Relaxed surfaces of MnTe (Fm-3m)

Miller indices refer to the conventional cell with roughly a = 5.8 Å. A slab's termination, or an adsorbate's site, needn't be the most stable one. Unless it was free, the lattice is the bulk crystal's, which may come from another functional.

A (111) slab (8 Mn and 8 Te atoms), relaxed in r2SCAN+rVV10:
16
Lattice="4.0934 0 0 0 7.09 0 0 0 27.682" pbc="T T F"
Te 0 2.083 8.59
Te 2.047 5.376 8.612
Mn 0 6.783 9.504
Mn 0 4.207 10.27
Mn 2.047 1.408 10.415
Te 0 0.03 12.181
Te 2.047 3.591 12.205
Mn 0 2.365 13.815
Mn 2.047 5.907 13.867
Te 2.047 1.151 15.501
Te 0 4.681 15.477
Mn 0 6.864 17.267
Mn 2.047 4.065 17.412
Mn 2.047 1.488 18.178
Te 0 2.896 19.069
Te 2.047 6.189 19.092

A (111) slab (4 Mn and 4 Te atoms, net moment 1.7 μB), relaxed in r2SCAN+rVV10 with the first 4 atoms held:
8
Lattice="4.0934 0 0 -2.0467 3.545 0 0 0 26.0067" pbc="T T F"
Mn 2.047 1.182 10.49
Te 0 0 12.166
Mn 0 2.363 13.841
Te 2.047 1.182 15.516
Mn 0 0 7.175
Te 0 2.363 8.763
Mn 0 0 17.34
Te 0 2.363 18.778

A (211) slab (18 Mn and 18 Te atoms), relaxed in r2SCAN+rVV10:
36
Lattice="4.0934 0 0 0 20.1029 0 0 0 23.7334" pbc="T T F"
Te 0 9.205 6.625
Te 0 19.256 6.625
Te 2.047 5.555 7.801
Te 2.047 15.607 7.801
Mn 2.047 0.033 8.141
Mn 2.047 10.085 8.141
Mn 0 7.398 8.572
Mn 0 17.449 8.572
Mn 0 4.502 9.163
Mn 0 14.554 9.163
Te 0 1.823 9.499
Te 0 11.875 9.499
Te 2.047 8.523 10.473
Te 2.047 18.574 10.473
Mn 2.047 3.102 11.06
Mn 2.047 13.153 11.06
Mn 0 0 11.867
Te 0 5.026 11.867
Mn 0 10.051 11.867
Te 0 15.077 11.867
Mn 2.047 6.95 12.673
Mn 2.047 17.001 12.673
Te 2.047 1.528 13.26
Te 2.047 11.58 13.26
Te 0 8.228 14.234
Te 0 18.28 14.234
Mn 0 5.549 14.571
Mn 0 15.601 14.571
Mn 0 2.654 15.162
Mn 0 12.705 15.162
Mn 2.047 10.018 15.592
Mn 2.047 20.07 15.592
Te 2.047 4.496 15.932
Te 2.047 14.547 15.932
Te 0 0.847 17.108
Te 0 10.898 17.108

A (311) slab (16 Mn and 16 Te atoms), relaxed in r2SCAN+rVV10:
32
Lattice="7.1055 0 0 -2.3582 7.8399 0 0 0 28.2446" pbc="T T F"
Te 1.271 2.604 7.946
Te 0.243 6.441 7.89
Mn 3.616 1.117 8.822
Mn 1.089 0.315 9.113
Mn 2.14 4.911 9.15
Te 4.716 3.643 9.42
Te 3.444 7.428 9.776
Mn -0.979 5.766 10.545
Mn -0.169 2.4 10.581
Te 2.408 0.741 11.491
Te 1.258 4.605 11.741
Mn 3.786 3.223 12.035
Mn 2.416 7.197 12.428
Te 5.922 1.824 13.2
Te 4.774 5.683 13.171
Mn 1.203 0.357 13.989
Mn -0.024 4.273 14.256
Te 2.363 2.805 15.045
Te 1.153 6.786 15.073
Mn 3.51 5.272 15.817
Mn 4.499 1.406 16.21
Te 7.027 0.025 16.503
Te 5.877 3.889 16.753
Mn 1.348 2.229 17.663
Mn -0.2 6.703 17.7
Te 2.483 5.042 18.469
Te 3.569 0.986 18.824
Mn 0.091 4.314 19.132
Mn 3.787 7.558 19.095
Mn 4.669 3.513 19.422
Te -0.092 2.026 20.298
Te -1.422 6.028 20.354

A (100) slab (10 Mn and 10 Te atoms), relaxed in r2SCAN+rVV10:
20
Lattice="4.0934 0 0 0 8.2003 0 0 0 25.8674" pbc="T T F"
Te 2.047 2.02 7.003
Te 2.047 6.121 7.003
Mn 0 4.033 7.344
Mn 0 8.133 7.344
Mn 2.047 2.128 9.884
Mn 2.047 6.229 9.884
Te 0 0.054 10.089
Te 0 4.154 10.089
Te 2.047 2.037 12.934
Mn 0 4.087 12.934
Te 2.047 6.137 12.934
Mn 0 8.187 12.934
Te 0 4.02 15.778
Te 0 8.12 15.778
Mn 2.047 1.945 15.984
Mn 2.047 6.045 15.984
Mn 0 0.041 18.523
Mn 0 4.141 18.523
Te 2.047 2.053 18.865
Te 2.047 6.153 18.865
